Relaxed point defects in ZnInS2Cl (P-4)

Each is one defect in a periodic cell, named by the atoms that it adds and removes. Nearby atoms may have rearranged, and its site needn't be the most stable one. Unless it was free, the lattice is the bulk crystal's, which may come from another functional.

Li in place of one Zn atom (Cl32In32LiS64Zn31, charge +1), loosely relaxed in r2SCAN:
160
Lattice="11.1786 0 0 0 11.1786 0 0 0 31.7773" pbc="T T T"
Zn 5.566 0.002 0.007
Zn 11.163 0.002 0.007
Zn 5.568 5.59 0.009
Zn 11.164 5.591 0.008
S 1.391 1.416 1.232
S 6.975 1.416 1.229
S 4.15 4.178 1.228
S 9.743 4.179 1.226
S 1.396 7.006 1.229
S 6.979 7.004 1.23
S 4.149 9.766 1.227
S 9.741 9.768 1.223
In 5.556 2.791 2.72
In 11.15 2.794 2.718
In 2.767 5.586 2.723
In 8.358 5.586 2.718
In 5.559 8.382 2.717
In 11.153 8.383 2.711
In 2.768 11.176 2.721
In 8.356 11.176 2.714
S 4.177 1.38 4.224
S 9.767 1.38 4.216
S 1.348 4.212 4.221
S 6.936 4.211 4.216
S 4.182 6.969 4.222
S 9.779 6.966 4.213
S 1.348 9.8 4.217
S 6.94 9.8 4.216
Zn 2.754 2.79 5.42
Zn 8.349 2.794 5.411
Zn 2.761 8.383 5.414
Zn 8.363 8.385 5.402
S 9.756 4.215 6.647
S 6.946 6.959 6.623
S 4.163 9.811 6.649
S 9.778 9.81 6.627
S 1.337 1.381 6.663
S 6.94 1.373 6.652
S 4.165 4.194 6.668
S 1.36 6.957 6.654
In 8.38 0.011 8.121
In 5.559 2.785 8.137
In 11.137 2.811 8.134
In 8.336 5.582 8.135
In 5.568 8.38 8.088
In 11.134 8.371 8.104
In 2.743 11.173 8.142
In 2.763 5.582 8.158
S 6.99 4.132 9.649
S 4.162 7.023 9.615
S 9.689 7.046 9.621
S 1.356 9.745 9.637
S 7.031 9.715 9.608
S 4.133 1.407 9.657
S 9.701 1.461 9.662
S 1.371 4.16 9.66
Zn 11.104 0 10.735
Zn 5.584 5.595 10.744
Zn 11.113 5.619 10.73
Zn 5.545 11.088 10.651
Cl 1.302 6.997 12.012
Cl 4.276 9.618 11.986
Cl 4.178 4.318 12.061
Cl 9.78 4.319 12.102
Cl 6.922 6.882 12.13
Cl 9.745 9.919 12.137
Cl 1.41 1.16 12.155
Cl 6.662 1.146 12.317
Zn 2.673 10.727 13.017
Zn 2.615 5.591 13.178
Zn 8.366 5.601 13.329
Zn 8.319 11.122 13.426
Cl 4.559 1.146 14.288
Cl 1.477 4.159 14.437
Cl 9.575 1.433 14.597
Cl 7.047 4.227 14.618
Cl 4.016 6.801 14.595
Cl 9.674 6.945 14.622
Cl 1.606 9.705 14.682
Cl 7.095 9.701 14.702
Li 3.36 3.901 15.647
Cl 3.36 1.384 15.902
Zn 8.292 2.807 15.879
Zn 2.861 8.209 15.941
Zn 8.419 8.311 15.936
Cl 9.759 4.095 17.106
Cl 4.272 9.509 17.143
Cl 9.834 9.646 17.115
Cl 6.923 1.583 17.182
Cl 1.39 7.044 17.203
Cl 7.074 7.031 17.237
Cl 4.315 4.419 17.58
Zn 0.016 8.39 18.444
Zn 5.626 2.911 18.549
Zn 5.691 8.33 18.497
Zn 10.5 3.166 18.975
Cl 9.763 1.216 19.627
Cl 1.281 9.883 19.605
Cl 6.924 9.858 19.639
Cl 4.332 1.382 19.655
Cl 1.147 4.184 19.693
Cl 9.908 6.969 19.674
Cl 7.034 4.201 19.82
Cl 4.365 7.034 19.798
Zn 5.606 0.007 21.01
Zn 5.655 5.6 21.067
Zn 0.011 5.693 21.118
Zn 0.01 11.146 21.072
S 1.424 1.429 22.127
S 4.17 4.19 22.135
S 4.158 9.781 22.131
S 7.037 1.418 22.156
S 9.767 4.208 22.162
S 7.067 7.045 22.179
S 1.482 7.07 22.167
S 9.739 9.746 22.168
In 2.802 0.012 23.649
In 5.593 2.798 23.63
In 5.591 8.415 23.638
In 8.383 0.004 23.682
In 0.012 2.801 23.652
In 2.825 5.604 23.668
In 8.379 5.606 23.702
In 0.007 8.398 23.679
S 4.206 1.404 25.13
S 9.807 1.401 25.143
S 1.387 4.223 25.131
S 6.959 4.203 25.146
S 4.228 6.999 25.144
S 1.383 9.825 25.148
S 9.816 6.979 25.17
S 6.965 9.804 25.158
Zn 2.79 2.803 26.374
Zn 8.38 2.798 26.384
Zn 2.797 8.399 26.372
Zn 8.38 8.389 26.388
S 1.369 1.393 27.577
S 6.957 1.386 27.58
S 4.201 4.221 27.579
S 9.788 4.22 27.582
S 1.376 6.983 27.573
S 6.958 6.975 27.584
S 4.206 9.814 27.581
S 9.79 9.813 27.584
In 2.78 0.008 29.076
In 8.367 0.008 29.084
In 5.573 2.801 29.078
In 11.165 2.801 29.079
In 2.781 5.599 29.075
In 8.37 5.596 29.084
In 5.574 8.39 29.079
In 11.169 8.39 29.074
S 4.157 1.422 30.571
S 9.752 1.421 30.573
S 1.401 4.184 30.568
S 6.987 4.181 30.573
S 4.159 7.01 30.571
S 9.756 7.011 30.571
S 1.4 9.772 30.568
S 6.986 9.771 30.574
